Relaxed point defects in BaHo2PdO5 (P4/mbm)

Each is one defect in a periodic cell, named by the atoms that it adds and removes. Nearby atoms may have rearranged, and its site needn't be the most stable one. Unless it was free, the lattice is the bulk crystal's, which may come from another functional.

Ho in place of one O atom (Ba8Ho17O39Pd8, charge -3, atomic moments summing to 2.1 μB), loosely relaxed in r2SCAN:
72
Lattice="6.4798 6.4798 -5.8467 6.4798 -6.4798 -5.8467 -6.4798 6.4798 -5.8467" pbc="T T T"
Ho 6.306 6.423 -15.909
O 4.264 7.059 -15.433
O 3.274 3.168 -14.433
Ho 7.733 4.18 -14.372
Ho 4.115 5.175 -14.246
O 6.311 6.037 -13.917
O 7.351 2.271 -13.274
O 2.208 5.397 -13.012
O 3.96 7.534 -12.992
Pd 6.318 3.308 -11.919
Ba 6.59 0.041 -11.676
Ba -0.023 6.333 -11.655
Pd 10.421 0.498 -11.582
Ba 3.264 3.028 -11.634
Pd 3.153 6.442 -11.61
Ba 3.011 9.761 -11.642
Pd 0.387 2.368 -11.527
O 5.412 4.023 -10.263
O 7.457 2.208 -10.2
O 4.093 7.469 -10.25
O -0.905 4.213 -10.062
O 2.235 5.507 -10.138
O 0.98 8.76 -10.123
O 1.931 -0.794 -10.003
O 4.113 0.893 -10.015
O 8.767 -1.02 -9.915
O -0.863 10.694 -9.764
O 0.48 1.958 -9.548
O 6.589 6.266 -9.163
Ho 7.721 4.165 -9.118
O 3.04 3.218 -8.907
O 9.722 3.18 -8.931
Ho 4.177 5.211 -8.924
Ho 4.391 -1.049 -8.781
Ho 8.563 1.014 -8.808
Ho 5.458 2.118 -8.761
Ho 1.003 4.299 -8.761
O -0.033 6.488 -8.788
Ho -1.032 8.53 -8.809
O 3.255 -3.226 -8.728
O 6.466 0.005 -8.711
Ho -2.098 5.434 -8.734
Ho 2.094 7.463 -8.707
Ho 7.47 -2.172 -8.64
Ho 2.286 1.217 -8.524
Ho -1.361 2.312 -8.439
O 7.207 -4.291 -7.689
O 4.18 7.164 -7.742
O -4.088 5.426 -7.615
O 7.437 2.407 -7.488
O 5.297 4.035 -7.493
O 5.527 -2.234 -7.405
O 2.521 -0.885 -7.371
O 2.138 5.513 -7.391
O -2.299 7.372 -7.435
O 4.232 1.105 -7.286
O -1.008 4.211 -7.261
O 1.022 2.373 -7.146
Ba 6.597 6.151 -6.896
Pd 3.314 0.107 -5.861
Ba 3.569 -3.089 -5.836
Pd 6.352 3.233 -5.802
Pd -0.026 3.3 -5.777
Ba 3.209 3.617 -5.781
Pd -3.356 6.422 -5.827
Ba 0.009 0.124 -5.726
O 2.492 -0.959 -4.434
O 4.17 1.027 -4.353
O 0.977 2.419 -4.342
O -1.008 4.196 -4.326
Ho 2.241 1.16 -3.043
Ho -1.229 2.217 -2.998

Ho in place of one O atom (Ba8Ho17O39Pd8, charge +2, atomic moments summing to 3.1 μB), loosely relaxed in r2SCAN:
72
Lattice="6.4798 6.4798 -5.8467 6.4798 -6.4798 -5.8467 -6.4798 6.4798 -5.8467" pbc="T T T"
Ho 6.437 6.463 -15.054
Ho 7.825 4.013 -14.515
Ho 4.01 5.096 -14.516
O 5.753 4.288 -13.299
O 4.345 7.179 -13.311
O 2.243 5.502 -13.182
O 7.497 2.237 -13.137
Ba 6.428 0.013 -11.681
Pd 9.798 -0.018 -11.655
Ba 3.206 3.114 -11.689
Pd 6.523 3.254 -11.726
Pd 3.27 6.437 -11.725
Ba 0.004 6.484 -11.693
Ba 3.114 9.751 -11.693
Pd 3.159 -0.026 -11.635
Pd 0.024 3.17 -11.639
Pd -0.024 9.781 -11.647
O 5.516 4.125 -10.26
O 7.388 2.292 -10.207
O 2.292 5.6 -10.182
O 4.133 7.419 -10.222
O 8.801 -0.936 -10.145
O 10.948 0.706 -10.083
O 4.167 0.948 -10.056
O 1.867 -0.702 -9.966
O 0.648 1.847 -9.977
O -0.899 4.199 -10.03
O 0.93 8.775 -10.044
O -0.74 11.088 -10.019
Ho 4.352 5.328 -8.867
O 6.47 6.481 -8.917
O 3.318 -3.215 -8.783
Ho 7.45 -2.141 -8.753
Ho 4.406 -1.054 -8.79
O 6.487 -0.008 -8.8
Ho 8.548 1.065 -8.79
O 9.643 3.187 -8.811
O 3.154 3.344 -8.795
Ho 7.616 4.323 -8.844
Ho 1.051 4.45 -8.75
Ho -1.05 8.527 -8.779
Ho 2.441 1.351 -8.673
Ho 5.5 2.133 -8.739
Ho -1.34 2.469 -8.68
Ho -2.152 5.492 -8.732
O 0.02 6.482 -8.728
Ho 2.148 7.489 -8.747
O 7.384 -4.167 -7.514
O 5.566 4.167 -7.515
O -4.174 5.553 -7.496
O 5.541 -2.258 -7.426
O 2.17 -0.727 -7.426
O 0.733 2.198 -7.428
O 7.43 2.248 -7.418
O -2.268 7.417 -7.404
O 4.171 7.369 -7.407
O 4.234 0.986 -7.316
O -1.013 4.226 -7.304
O 2.293 5.585 -7.312
Pd 3.226 0.035 -5.872
Pd -0.048 3.224 -5.87
Ba 3.356 -3.229 -5.838
Ba 3.291 3.289 -5.845
Ba 0.007 0 -5.693
O 2.346 -0.953 -4.394
O 0.946 2.348 -4.396
O 4.2 0.886 -4.347
O -0.919 4.168 -4.343
Ho 2.142 1.132 -3
Ho -1.134 2.146 -2.976
O 3.28 3.146 -2.968
Ba 0.045 -0.021 -0.505

Ho in place of one O atom (Ba8Ho17O39Pd8, charge +4, atomic moments summing to 0.9 μB), loosely relaxed in r2SCAN:
72
Lattice="6.4798 6.4798 -5.8467 6.4798 -6.4798 -5.8467 -6.4798 6.4798 -5.8467" pbc="T T T"
Ho 7.617 4.376 -14.655
O 3.289 3.237 -14.593
Ho 4.472 5.446 -14.644
O 4.031 7.27 -13.308
O 7.328 2.239 -13.227
O 5.627 4.162 -13.249
O 1.965 5.203 -12.67
Ba 3.538 3.006 -11.926
Pd 6.531 3.249 -11.709
Ba 6.466 6.443 -11.722
Ba 3.204 9.705 -11.721
Pd 9.825 0.105 -11.568
Pd 3.187 6.425 -11.563
Ba 6.511 0.069 -11.497
Ho 1.336 4.573 -10.646
O 0.869 2.281 -10.302
O -0.957 4.107 -10.302
O 2.321 -0.877 -10.228
O 4.149 0.956 -10.18
O 7.427 2.326 -10.201
O -0.913 10.665 -10.2
O 10.745 1.023 -10.136
O 5.593 4.108 -10.148
O 0.869 8.83 -10.149
O 8.907 -0.814 -9.984
O 4.084 7.323 -10.042
O 2.843 3.868 -9.25
O 0.63 6.081 -9.251
O 3.206 -3.194 -8.81
Ho 4.31 -1.136 -8.817
O 0.033 0.012 -8.783
Ho 2.046 1.077 -8.838
Ho 8.687 1.231 -8.798
Ho 5.446 2.114 -8.82
Ho -1.085 2.154 -8.79
Ho 7.618 4.377 -8.809
Ho -2.161 5.285 -8.84
Ho -1.124 8.685 -8.819
Ho 7.618 -2.104 -8.683
O 6.479 0.047 -8.746
Ho 4.491 5.436 -8.712
Ho 2.197 7.73 -8.711
Ho 1.138 4.377 -7.928
O 7.363 -4.213 -7.452
O 5.509 -2.358 -7.452
O 2.342 -0.86 -7.425
O 4.016 1.15 -7.427
O 7.403 2.387 -7.404
O 5.48 4.088 -7.381
O -4.098 5.58 -7.425
O -2.089 7.254 -7.426
O 0.921 2.243 -7.307
O -0.996 4.161 -7.307
O 4.23 7.468 -7.292
O 2.45 5.69 -7.17
Ba 6.247 0.297 -6.08
Pd 6.263 -3.459 -6
Ba 3.203 -3.173 -5.881
Pd 3.212 0.081 -5.897
Pd 6.49 3.29 -5.863
Ba -6.412 6.441 -5.882
Pd -3.158 6.45 -5.896
Pd -0.047 3.192 -5.785
Ba 3.31 3.27 -5.65
O 2.364 -0.919 -4.382
O 4.198 0.908 -4.334
O 0.927 2.339 -4.318
O -0.899 4.165 -4.317
O 0.047 -0.035 -2.963
Ho 2.106 1.068 -2.971
O 3.254 -3.207 -2.937
Ho -1.098 2.141 -2.935

Ho in place of one O atom (Ba8Ho17O39Pd8, charge -2, atomic moments summing to 1 μB), loosely relaxed in r2SCAN:
72
Lattice="6.4798 6.4798 -5.8467 6.4798 -6.4798 -5.8467 -6.4798 6.4798 -5.8467" pbc="T T T"
Ho 6.287 6.44 -15.922
O 4.264 7.076 -15.435
O 3.298 3.146 -14.415
Ho 7.743 4.177 -14.417
Ho 4.123 5.174 -14.253
O 6.367 6.035 -13.947
O 7.37 2.308 -13.282
O 2.201 5.408 -13.025
O 3.98 7.502 -12.996
Pd 6.314 3.317 -11.924
Ba 6.642 0.036 -11.667
Ba -0.028 6.344 -11.65
Pd 10.401 0.499 -11.585
Ba 3.236 3.088 -11.634
Pd 3.145 6.436 -11.611
Ba 3.018 9.723 -11.638
Pd 0.385 2.375 -11.534
O 5.403 4.024 -10.268
O 7.467 2.239 -10.188
O 4.09 7.455 -10.248
O 1.984 -0.801 -10.15
O 4.062 0.872 -10.119
O 2.217 5.504 -10.14
O 0.959 8.755 -10.11
O -0.915 4.21 -10.044
O 8.784 -1.028 -9.911
O -0.863 10.693 -9.775
O 0.472 1.962 -9.559
O 6.635 6.265 -9.176
Ho 7.713 4.156 -9.081
O 3.044 3.196 -8.908
O 9.712 3.21 -8.863
Ho 4.164 5.206 -8.925
O 3.262 -3.215 -8.752
Ho 4.398 -1.056 -8.767
Ho 8.561 1.012 -8.797
Ho 5.442 2.116 -8.79
Ho 1 4.297 -8.756
Ho -1.034 8.531 -8.779
O 6.452 0.014 -8.749
Ho -2.089 5.432 -8.726
O -0.048 6.497 -8.748
Ho 2.094 7.464 -8.706
Ho 7.464 -2.168 -8.644
Ho 2.255 1.217 -8.51
Ho -1.358 2.32 -8.43
O 7.203 -4.285 -7.693
O 4.178 7.167 -7.747
O 7.411 2.388 -7.487
O 5.313 4.022 -7.521
O -4.054 5.482 -7.478
O 5.526 -2.231 -7.401
O 2.516 -0.889 -7.383
O 2.156 5.503 -7.398
O 4.221 1.064 -7.325
O -2.302 7.345 -7.297
O -1.006 4.217 -7.247
O 1.01 2.367 -7.148
Ba 6.557 6.166 -6.921
Pd 3.313 0.097 -5.853
Ba 3.554 -3.092 -5.826
Pd 6.352 3.238 -5.806
Pd -0.027 3.299 -5.775
Ba 3.222 3.612 -5.784
Pd -3.329 6.439 -5.829
Ba -0.008 0.102 -5.739
O 2.513 -0.959 -4.388
O 4.175 1.005 -4.322
O 0.985 2.419 -4.349
O -1.001 4.202 -4.328
Ho 2.214 1.169 -3.068
Ho -1.233 2.221 -3.006

Ho in place of one Ba atom (Ba7Ho17O40Pd8, charge +1), loosely relaxed in r2SCAN:
72
Lattice="6.4798 6.4798 -5.8467 6.4798 -6.4798 -5.8467 -6.4798 6.4798 -5.8467" pbc="T T T"
Ho 7.627 4.324 -14.583
Ho 4.323 5.333 -14.582
O 6.479 6.479 -14.63
O 5.606 4.123 -13.267
O 4.128 7.356 -13.263
O 7.443 2.308 -13.187
O 2.307 5.524 -13.191
Ba 6.48 0 -11.68
Ba 3.223 3.225 -11.685
Pd 6.481 3.232 -11.701
Ba 9.734 3.225 -11.687
Ba -0.001 6.482 -11.681
Pd 3.233 6.48 -11.701
Ho -0.002 0.003 -11.008
O 2.011 -0.833 -10.314
O 10.94 0.834 -10.305
O 0.829 2.015 -10.309
O -0.838 10.947 -10.314
O 7.36 2.332 -10.151
O 5.518 4.153 -10.214
O 2.326 5.6 -10.154
O 4.152 7.435 -10.208
O 8.872 -0.832 -10.135
O 4.085 0.831 -10.133
O -0.83 4.089 -10.134
O 0.832 8.877 -10.133
O 3.234 -3.17 -8.83
Ho 7.617 -2.121 -8.79
O 6.48 0.005 -8.769
Ho 5.343 2.122 -8.791
O 3.17 3.232 -8.829
O 9.73 3.175 -8.827
Ho 7.569 4.383 -8.774
Ho -2.121 5.344 -8.79
Ho 4.384 5.392 -8.775
O 0.002 6.483 -8.768
Ho 2.122 7.618 -8.788
Ho 4.412 -1.121 -8.736
Ho 2.156 1.149 -8.737
Ho 8.552 1.124 -8.737
Ho -1.146 2.16 -8.735
Ho 1.123 4.409 -8.737
Ho -1.122 8.551 -8.737
O 7.405 -4.114 -7.445
O 2.356 -0.871 -7.42
O 0.873 2.352 -7.417
O 5.555 4.113 -7.447
O -4.112 5.555 -7.447
O 4.117 7.408 -7.442
O 5.58 -2.297 -7.332
O 4.174 0.961 -7.342
O 7.387 2.301 -7.33
O -0.957 4.176 -7.343
O 2.302 5.58 -7.334
O -2.296 7.383 -7.33
Pd 6.482 -3.318 -5.875
Pd 3.249 0.003 -5.854
Pd -0.001 3.249 -5.854
Pd 6.478 3.321 -5.876
Pd -3.32 6.478 -5.876
Pd 3.32 6.483 -5.875
Ba 0 -0.001 -5.835
Ba -3.253 3.258 -5.841
Ba 3.257 3.256 -5.842
O 2.327 -0.957 -4.366
O 0.956 2.327 -4.364
O 4.151 0.881 -4.305
O -0.878 4.154 -4.306
O 0.001 -0.001 -2.996
O 3.305 3.249 -2.981
Ho 2.096 1.088 -2.926
Ho -1.089 2.099 -2.926

Pd in place of one O atom (Ba8Ho16O39Pd9, charge +2), loosely relaxed in r2SCAN:
72
Lattice="6.4798 6.4798 -5.8467 6.4798 -6.4798 -5.8467 -6.4798 6.4798 -5.8467" pbc="T T T"
Pd 6.479 6.479 -14.961
Ho 7.766 4.146 -14.596
Ho 4.146 5.194 -14.596
O 5.638 4.208 -13.251
O 4.207 7.321 -13.252
O 7.422 2.287 -13.216
O 2.286 5.536 -13.215
Pd 3.225 0.013 -11.681
Ba 3.234 3.225 -11.694
Pd 6.499 3.243 -11.712
Pd 3.243 6.46 -11.713
Pd 0.013 9.735 -11.68
Ba 3.225 9.725 -11.695
O 8.777 -0.934 -10.173
O 4.182 0.936 -10.174
O 7.406 2.32 -10.18
O 5.574 4.14 -10.19
O -0.935 4.182 -10.174
O 2.32 5.554 -10.179
O 4.14 7.386 -10.19
O 0.936 8.777 -10.174
O 2.266 -0.843 -10.126
O 10.696 0.842 -10.127
O 0.844 2.265 -10.127
O -0.842 10.695 -10.126
Ho 7.517 -2.124 -8.773
Ho 4.38 -1.092 -8.772
O 6.48 0 -8.778
Ho 8.579 1.092 -8.772
Ho 2.333 1.286 -8.75
Ho 5.442 2.124 -8.774
O 3.251 3.273 -8.77
O 9.687 3.251 -8.77
Ho 1.092 4.38 -8.772
Ho 7.625 4.361 -8.803
Ho 4.361 5.335 -8.803
Ho -2.124 5.442 -8.774
O 0 6.48 -8.777
Ho 2.124 7.518 -8.773
Ho -1.092 8.579 -8.771
Ho -1.286 2.333 -8.75
O 7.373 -4.158 -7.381
O 5.562 -2.317 -7.364
O 2.27 -0.84 -7.405
O 4.193 0.943 -7.369
O 0.839 2.27 -7.406
O 7.397 2.317 -7.364
O -0.944 4.193 -7.369
O 5.587 4.158 -7.381
O -4.157 5.587 -7.381
O 2.316 5.563 -7.363
O -2.318 7.397 -7.365
O 4.158 7.373 -7.381
Pd 3.236 0.02 -5.866
Ba 6.479 0.001 -5.85
Pd -0.02 3.236 -5.866
Ba 0.001 6.48 -5.851
Pd 6.467 -3.255 -5.834
Ba 3.254 -3.246 -5.848
Ba -0.001 0 -5.762
Ba 3.246 3.255 -5.848
Pd 3.255 6.467 -5.834
O 2.339 -0.905 -4.344
O 4.161 0.925 -4.334
O 0.906 2.34 -4.344
O -0.925 4.161 -4.333
O 0 0 -2.977
Ho 2.119 1.145 -2.956
Ho -1.145 2.119 -2.957
O -3.207 3.229 -2.924
O 3.229 3.207 -2.924
Ba 0.001 0 -0.286

Pd in place of one O atom (Ba8Ho16O39Pd9, charge +4), loosely relaxed in r2SCAN:
72
Lattice="6.4798 6.4798 -5.8467 6.4798 -6.4798 -5.8467 -6.4798 6.4798 -5.8467" pbc="T T T"
Ho 7.743 4.174 -14.499
Ho 4.174 5.217 -14.498
O 7.478 2.284 -13.167
O 5.684 4.191 -13.241
O 2.284 5.481 -13.167
O 4.19 7.275 -13.242
Pd 3.113 0.016 -11.657
Pd 9.846 -0.016 -11.657
Pd -0.016 3.114 -11.657
Ba 3.213 3.188 -11.683
Pd 6.51 3.218 -11.691
Pd 3.218 6.45 -11.692
Ba 6.479 6.479 -11.678
Ba 3.189 9.748 -11.682
Pd 0.016 9.847 -11.657
Ba 6.48 0 -11.629
Ba -0.001 6.48 -11.63
O 5.513 4.078 -10.213
O 4.076 7.447 -10.213
O 8.862 -0.857 -10.107
O 1.952 -0.698 -10.1
O 11.007 0.698 -10.1
O 4.098 0.856 -10.108
O 0.698 1.953 -10.1
O 7.384 2.295 -10.137
O -0.857 4.098 -10.108
O 2.295 5.576 -10.137
O 0.857 8.861 -10.108
O -0.699 11.008 -10.1
Pd 0 0 -9.868
Ho 7.642 4.309 -8.903
Ho 4.309 5.317 -8.904
O 3.286 -3.156 -8.789
Ho 7.551 -2.126 -8.758
Ho 5.407 2.125 -8.759
O 9.673 3.155 -8.788
O 3.156 3.286 -8.79
Ho -2.126 5.408 -8.759
Ho 2.126 7.552 -8.758
O -3.155 9.673 -8.789
Ho 4.438 -1.074 -8.677
O 6.479 0 -8.729
Ho 8.521 1.073 -8.677
Ho 2.305 1.263 -8.653
Ho -1.263 2.305 -8.652
Ho 1.074 4.439 -8.678
O 0 6.48 -8.729
Ho -1.073 8.521 -8.677
O 7.375 -4.148 -7.452
O 5.586 4.149 -7.453
O -4.148 5.585 -7.453
O 4.149 7.375 -7.452
O 2.288 -0.795 -7.395
O 0.796 2.289 -7.395
O 5.618 -2.295 -7.274
O 4.194 0.998 -7.32
O 7.341 2.295 -7.274
O -0.999 4.195 -7.32
O 2.296 5.618 -7.275
O -2.293 7.34 -7.274
Ba 3.29 -3.267 -5.835
Pd 3.261 0.03 -5.845
Pd -0.03 3.262 -5.845
Ba 3.268 3.291 -5.837
O 2.402 -0.967 -4.367
O 0.969 2.403 -4.367
O 4.184 0.903 -4.29
O -0.904 4.185 -4.29
O 0 0.002 -3.227
Ho 2.17 1.162 -3.056
Ho -1.163 2.171 -3.057
Ba 0.001 0 -0.776

Pd in place of one O atom (Ba8Ho16O39Pd9, charge +3, atomic moments summing to 1 μB), loosely relaxed in r2SCAN:
72
Lattice="6.4798 6.4798 -5.8467 6.4798 -6.4798 -5.8467 -6.4798 6.4798 -5.8467" pbc="T T T"
Ho 7.754 4.161 -14.53
Ho 4.162 5.206 -14.531
O 7.452 2.282 -13.187
O 5.665 4.202 -13.237
O 2.282 5.507 -13.187
O 4.201 7.294 -13.237
Pd 3.168 0.014 -11.662
Ba 6.48 0 -11.66
Pd 9.792 -0.014 -11.661
Pd -0.014 3.168 -11.662
Ba 3.222 3.197 -11.684
Pd 6.508 3.227 -11.698
Ba -0.001 6.481 -11.66
Pd 3.227 6.451 -11.698
Ba 3.197 9.738 -11.684
Pd 0.014 9.792 -11.662
O 7.401 2.306 -10.155
O 5.541 4.1 -10.2
O 2.306 5.558 -10.155
O 4.099 7.419 -10.2
O 8.819 -0.897 -10.136
O 2.11 -0.765 -10.094
O 10.851 0.765 -10.095
O 4.141 0.897 -10.137
O 0.765 2.11 -10.094
O -0.898 4.141 -10.136
O 0.897 8.818 -10.137
O -0.765 10.851 -10.095
Pd 0 0 -9.678
Ho 7.637 4.329 -8.863
Ho 4.329 5.323 -8.863
O 3.281 -3.199 -8.776
Ho 7.532 -2.123 -8.762
O 6.479 0 -8.75
Ho 5.427 2.122 -8.762
O 9.678 3.199 -8.774
O 3.199 3.282 -8.775
Ho -2.123 5.427 -8.763
O 0 6.48 -8.75
Ho 2.123 7.533 -8.761
O -3.198 9.678 -8.776
Ho 4.404 -1.082 -8.722
Ho 8.556 1.082 -8.722
Ho 2.318 1.275 -8.684
Ho -1.275 2.318 -8.684
Ho 1.082 4.404 -8.722
Ho -1.081 8.556 -8.722
O 7.374 -4.152 -7.42
O 2.277 -0.815 -7.39
O 0.814 2.277 -7.39
O 5.587 4.153 -7.421
O -4.152 5.587 -7.421
O 4.153 7.373 -7.421
O 5.59 -2.304 -7.316
O 4.197 0.973 -7.34
O 7.369 2.304 -7.316
O -0.974 4.197 -7.34
O 2.304 5.591 -7.316
O -2.304 7.369 -7.316
Pd 3.252 0.028 -5.851
Pd -0.028 3.252 -5.851
Ba 3.282 -3.258 -5.837
Ba -0.001 0 -5.805
Ba 3.258 3.283 -5.838
O 2.38 -0.939 -4.353
O 0.939 2.381 -4.354
O 4.174 0.921 -4.309
O -0.921 4.174 -4.309
O 0 0.001 -3.135
Ho 2.151 1.157 -3.016
Ho -1.157 2.151 -3.017
Ba 0 0 -0.62

Pd in place of one Ho atom (Ba8Ho15O40Pd9, charge -1, atomic moments summing to 1.9 μB), loosely relaxed in r2SCAN:
72
Lattice="6.4798 6.4798 -5.8467 6.4798 -6.4798 -5.8467 -6.4798 6.4798 -5.8467" pbc="T T T"
Ho 7.603 4.374 -14.619
Ho 4.368 5.373 -14.622
O 6.464 6.41 -14.621
O 7.416 2.344 -13.215
O 5.535 4.128 -13.212
O 2.328 5.564 -13.208
O 4.16 7.403 -13.244
Pd 9.728 0.016 -11.696
Pd 6.474 3.227 -11.697
Ba 6.472 6.449 -11.697
Ba 0.017 6.464 -11.69
Pd 3.249 6.494 -11.698
Ba 3.189 3.247 -11.613
O 0.873 2.117 -10.28
O 2.346 -0.938 -10.176
O 8.81 -0.913 -10.183
O 4.202 0.871 -10.192
O 10.641 0.922 -10.15
O 7.423 2.339 -10.177
O 5.559 4.138 -10.177
O -0.891 4.15 -10.176
O 4.172 7.421 -10.193
O 0.933 8.829 -10.171
O -0.948 10.612 -10.186
O 2.368 5.615 -10.116
Ho 7.609 -2.104 -8.774
Ho 4.364 -1.123 -8.773
O 6.516 0.004 -8.773
Ho 8.642 1.143 -8.773
Ho 2.129 1.186 -8.776
Ho 5.387 2.086 -8.776
Ho -1.01 2.152 -8.773
O 3.346 3.128 -8.775
O -3.219 3.271 -8.774
Ho 7.576 4.375 -8.773
Pd 0.865 4.669 -8.772
Ho -2.157 5.349 -8.773
Ho 4.294 5.299 -8.772
O 6.473 6.464 -8.772
O -0.075 6.59 -8.773
Ho 2.148 7.618 -8.772
Ho -1.17 8.645 -8.775
O 7.375 -4.157 -7.391
O 5.585 -2.288 -7.352
O 2.346 -0.941 -7.369
O 4.202 0.869 -7.357
O 7.427 2.335 -7.365
O 5.562 4.133 -7.374
O -0.893 4.156 -7.366
O -4.163 5.562 -7.374
O 2.368 5.61 -7.427
O -2.351 7.399 -7.379
O 4.17 7.423 -7.355
O 0.869 2.12 -7.274
Pd 6.482 -3.269 -5.856
Ba 3.244 -3.241 -5.854
Ba 3.19 3.249 -5.937
Ba 6.471 6.45 -5.852
Pd -3.234 6.467 -5.854
Ba 0.016 6.463 -5.858
Pd 3.246 -0.013 -5.847
Ba -3.233 3.24 -5.848
Pd 0.002 3.209 -5.845
Pd 6.475 3.227 -5.85
O 2.317 -0.914 -4.324
O 4.131 0.92 -4.324
O 0.903 2.31 -4.323
O -0.886 4.181 -4.336
Ho 2.114 1.127 -2.929
Ho -1.109 2.101 -2.928
O -3.209 3.234 -2.928
O 3.22 3.24 -2.927

Pd in place of one Ho atom (Ba8Ho15O40Pd9, charge -2, atomic moments summing to 1 μB), relaxed in r2SCAN:
72
Lattice="6.4798 6.4798 -5.8467 6.4798 -6.4798 -5.8467 -6.4798 6.4798 -5.8467" pbc="T T T"
Ho 7.609 4.368 -14.615
Ho 4.382 5.397 -14.621
O 6.494 6.405 -14.621
O 4.18 7.427 -13.317
O 7.412 2.329 -13.218
O 5.555 4.137 -13.222
O 2.348 5.572 -13.219
Pd 9.752 0.03 -11.703
Pd 6.471 3.22 -11.703
Pd 3.303 6.528 -11.719
Ba 6.485 6.461 -11.703
Ba 3.204 9.709 -11.688
Ba 3.178 3.279 -11.612
Ba 0.05 6.425 -11.636
O 0.883 2.101 -10.294
O 2.348 -0.94 -10.173
O 8.818 -0.912 -10.192
O 4.208 0.863 -10.187
O 7.389 2.303 -10.187
O -0.976 4.106 -10.192
O 5.574 4.147 -10.182
O 2.409 5.655 -10.186
O 4.21 7.451 -10.193
O 0.893 8.806 -10.159
O -0.944 10.625 -10.192
O 10.657 0.937 -10.145
O 9.72 -3.229 -8.772
Ho 7.626 -2.101 -8.77
Ho 4.366 -1.121 -8.762
O 6.514 -0.013 -8.769
Ho 8.65 1.146 -8.776
Ho 2.12 1.186 -8.778
Ho 5.395 2.075 -8.771
Ho -1.007 2.194 -8.77
O 3.351 3.134 -8.787
O 9.652 3.271 -8.812
Ho 7.586 4.374 -8.779
Ho 4.302 5.312 -8.791
Ho 2.137 7.589 -8.777
Ho -1.162 8.635 -8.772
Pd 0.946 4.607 -8.733
Ho -2.116 5.325 -8.745
O -0.074 6.55 -8.743
O 7.401 -4.14 -7.39
O 2.35 -0.941 -7.363
O 4.201 0.875 -7.359
O 7.401 2.312 -7.364
O 5.57 4.142 -7.383
O -4.178 5.576 -7.371
O 2.408 5.619 -7.429
O -2.354 7.411 -7.37
O 4.188 7.444 -7.36
O 5.576 -2.295 -7.344
O 0.849 2.143 -7.287
O -1.176 4.079 -7.227
Pd 6.47 -3.281 -5.853
Pd 6.459 3.219 -5.851
Ba 3.175 3.264 -5.945
Ba 0.02 6.431 -5.889
Ba 6.476 6.449 -5.853
Ba 3.243 -3.239 -5.835
Pd 3.253 -0.005 -5.845
Pd -0.037 3.208 -5.832
Pd -3.239 6.474 -5.85
O 2.31 -0.896 -4.328
O 4.14 0.934 -4.33
O 0.957 2.332 -4.341
O -0.882 4.166 -4.301
O 0.002 0.004 -2.931
Ho 2.132 1.129 -2.93
Ho -1.102 2.116 -2.925
O -3.227 3.235 -2.927
